Relaxed structures from a DFT study of one Sb atom on free-standing monolayer 1H-MoSe2 with two Se vacancies, one in each face and as close as they can be

They can include metastable forms and reference structures, such as a clean host or a free molecule. Learned potentials proposed many of the starting structures, and made any amorphous part.

A slab (Mo27SbSe52, net moment 1 μB), relaxed in r2SCAN+rVV10:
80
Lattice="14.8664 8.5831 0 -14.8664 8.5831 0 0 0 17" pbc="T T F"
Se 1.572 2.736 6.622
Se -1.612 2.776 6.62
Se 4.934 2.849 6.57
Se -4.945 2.854 6.569
Se -6.616 5.727 6.56
Se -3.296 5.708 6.563
Se -0.004 5.676 6.589
Se 3.287 5.687 6.568
Se 6.62 5.721 6.566
Se 9.964 5.755 6.6
Se -11.69 8.577 6.616
Se -8.286 8.587 6.564
Se -4.956 8.594 6.56
Se -1.65 8.581 6.563
Se 1.649 8.569 6.562
Se 4.959 8.573 6.56
Se 8.294 8.584 6.572
Se 11.686 8.591 6.635
Se 6.605 11.444 6.561
Se -6.598 11.458 6.566
Se -3.28 11.482 6.574
Se -0.001 11.462 6.57
Se 3.295 11.455 6.561
Se 4.922 14.322 6.585
Se -1.578 14.43 6.635
Se 1.602 14.387 6.615
Mo -6.608 3.817 8.218
Mo -3.303 3.805 8.232
Mo 3.278 3.778 8.229
Mo 6.604 3.812 8.221
Mo -8.269 6.68 8.223
Mo -4.956 6.678 8.213
Mo -1.654 6.67 8.224
Mo 1.647 6.66 8.226
Mo 4.951 6.659 8.217
Mo 8.273 6.68 8.231
Mo -9.944 9.53 8.226
Mo -6.618 9.543 8.215
Mo 0.002 9.538 8.219
Mo 3.302 9.534 8.213
Mo 6.616 9.532 8.216
Mo 9.938 9.545 8.239
Mo -3.298 9.552 8.217
Mo -4.943 12.412 8.231
Mo -1.627 12.43 8.238
Mo 1.647 12.408 8.228
Mo 4.95 12.398 8.222
Mo -1.555 0.935 8.346
Mo -0.021 3.775 8.275
Mo 11.606 6.709 8.288
Mo -13.372 9.422 8.302
Mo 3.269 15.264 8.269
Mo 0.052 15.385 8.332
Se 1.625 2.797 9.912
Se -4.962 2.869 9.884
Se -1.677 2.859 9.946
Se -6.608 5.728 9.873
Se -3.31 5.726 9.879
Se -0.005 5.723 9.894
Se 3.298 5.699 9.878
Se 6.606 5.719 9.877
Se 9.916 5.727 9.901
Se -11.61 8.588 9.912
Se -8.272 8.589 9.877
Se -4.957 8.592 9.867
Se -1.653 8.587 9.874
Se 1.654 8.579 9.874
Se 4.956 8.574 9.867
Se 8.267 8.589 9.883
Se 11.587 8.618 9.948
Se -9.921 11.437 9.877
Se -6.607 11.446 9.877
Se 0.005 11.442 9.882
Se 3.303 11.438 9.877
Se 6.607 11.44 9.873
Se -3.289 11.457 9.882
Se -1.601 14.336 9.937
Se 1.642 14.296 9.935
Se 4.959 14.3 9.891
Sb 14.835 8.579 10.44

A slab (Mo27SbSe52, net moment 1 μB), relaxed in r2SCAN+rVV10:
80
Lattice="14.8664 8.5831 0 -14.8664 8.5831 0 0 0 17" pbc="T T F"
Se -1.579 2.77 6.619
Se 1.607 2.802 6.617
Se -4.936 2.873 6.57
Se 4.94 2.877 6.569
Se -6.624 5.747 6.566
Se -3.293 5.717 6.566
Se 0.001 5.706 6.586
Se 3.296 5.734 6.562
Se -9.968 5.778 6.6
Se 6.616 5.752 6.561
Se 9.947 5.764 6.587
Se -11.701 8.612 6.635
Se -8.302 8.609 6.573
Se -4.965 8.6 6.56
Se -1.653 8.596 6.561
Se 1.65 8.606 6.561
Se 4.957 8.617 6.56
Se 8.291 8.611 6.566
Se 11.7 8.6 6.62
Se -6.608 11.47 6.562
Se -3.298 11.48 6.562
Se -0.001 11.484 6.569
Se 3.281 11.502 6.573
Se 6.598 11.481 6.566
Se -1.603 14.407 6.617
Se 1.578 14.443 6.635
Mo -6.605 3.837 8.221
Mo -3.281 3.809 8.227
Mo 3.297 3.83 8.23
Mo 6.605 3.841 8.218
Mo -8.278 6.704 8.231
Mo -4.956 6.686 8.216
Mo -1.651 6.687 8.224
Mo 1.652 6.695 8.222
Mo 4.955 6.702 8.213
Mo 8.27 6.704 8.224
Mo -9.948 9.568 8.239
Mo -6.622 9.558 8.216
Mo -3.307 9.559 8.213
Mo -0.004 9.56 8.218
Mo 3.299 9.573 8.216
Mo 6.619 9.566 8.216
Mo 9.949 9.555 8.227
Mo -4.952 12.423 8.223
Mo -1.648 12.429 8.23
Mo 1.627 12.447 8.239
Mo 4.942 12.434 8.231
Mo -1.483 0.882 8.301
Mo 1.531 0.963 8.339
Mo 0.015 3.804 8.272
Mo -11.613 6.727 8.289
Mo 11.601 6.702 8.272
Mo -0.046 15.39 8.341
Se -1.63 2.832 9.911
Se -4.947 2.879 9.876
Se 1.669 2.884 9.94
Se 4.956 2.893 9.882
Se -9.92 5.75 9.901
Se -6.61 5.745 9.877
Se -3.302 5.728 9.877
Se 9.908 5.741 9.892
Se 0.002 5.75 9.892
Se 3.308 5.75 9.877
Se 6.607 5.752 9.873
Se -11.605 8.64 9.942
Se -8.276 8.613 9.882
Se -4.962 8.6 9.867
Se -1.658 8.604 9.873
Se 1.652 8.61 9.873
Se 4.958 8.614 9.867
Se 8.275 8.614 9.877
Se 11.621 8.614 9.911
Se -6.611 11.465 9.873
Se -3.306 11.461 9.878
Se -0.007 11.462 9.883
Se 3.29 11.477 9.883
Se 6.607 11.47 9.877
Se -1.642 14.312 9.942
Se 1.603 14.345 9.943
Sb -14.843 8.591 10.44

A slab (Mo27SbSe52, net moment 1 μB), relaxed in r2SCAN+rVV10:
80
Lattice="14.8664 8.5831 0 -14.8664 8.5831 0 0 0 17" pbc="T T F"
Se -1.699 2.857 6.836
Se 1.602 3.094 6.777
Se 6.562 5.692 6.85
Se -0.041 5.799 6.85
Se 3.277 5.935 6.76
Se -11.387 8.424 6.777
Se -8.089 8.455 6.76
Se 11.539 8.571 6.833
Se -6.656 11.421 6.85
Se 5.001 14.232 6.849
Se -1.675 14.292 6.833
Se 1.624 14.268 6.836
Se 4.806 2.775 6.901
Se -6.562 5.646 6.851
Se -3.313 5.705 6.862
Se 9.89 5.711 6.879
Se 8.225 8.548 6.854
Se -4.924 8.557 6.859
Se -1.675 8.602 6.855
Se 4.948 8.625 6.859
Se 1.607 8.661 6.851
Se -3.352 11.433 6.854
Se 3.284 11.445 6.862
Se 6.611 11.416 6.854
Se 9.898 11.387 6.88
Se -0.057 11.462 6.88
Sb 0.6 0.347 8.26
Mo 2.888 1.668 8.436
Mo -3.324 3.8 8.526
Mo 6.545 3.779 8.494
Mo -0.111 3.893 8.493
Mo 3.2 4.186 8.483
Mo -8.186 6.611 8.508
Mo -4.95 6.645 8.52
Mo -1.681 6.707 8.519
Mo 4.93 6.716 8.508
Mo 8.206 6.65 8.515
Mo 11.571 6.681 8.522
Mo 1.632 6.772 8.509
Mo -9.642 9.263 8.482
Mo -6.585 9.496 8.508
Mo -3.312 9.537 8.522
Mo 6.603 9.53 8.522
Mo 9.864 9.47 8.533
Mo -0.043 9.563 8.525
Mo 3.279 9.558 8.52
Mo 13.02 9.583 8.542
Mo 8.259 12.349 8.525
Mo -5.005 12.365 8.515
Mo -1.734 12.392 8.533
Mo 1.629 12.389 8.526
Mo 4.967 12.358 8.519
Mo -0.057 15.068 8.542
Mo 3.316 15.125 8.493
Se 4.79 2.766 10.049
Se 1.604 3.014 10.146
Se -11.455 8.466 10.146
Se -1.674 2.868 10.199
Se -6.573 5.657 10.186
Se -3.313 5.712 10.182
Se 6.553 5.675 10.159
Se 9.882 5.706 10.154
Se -0.028 5.776 10.165
Se 3.274 5.903 10.24
Se -8.118 8.468 10.24
Se 8.215 8.537 10.191
Se 11.52 8.544 10.23
Se -4.938 8.561 10.175
Se -1.676 8.595 10.192
Se 1.612 8.647 10.187
Se 4.945 8.61 10.175
Se -6.675 11.421 10.159
Se -3.366 11.43 10.191
Se 3.29 11.443 10.182
Se 6.605 11.418 10.191
Se 9.897 11.391 10.177
Se -0.053 11.459 10.178
Se -1.708 14.289 10.23
Se 1.647 14.283 10.199
Se 4.988 14.255 10.165
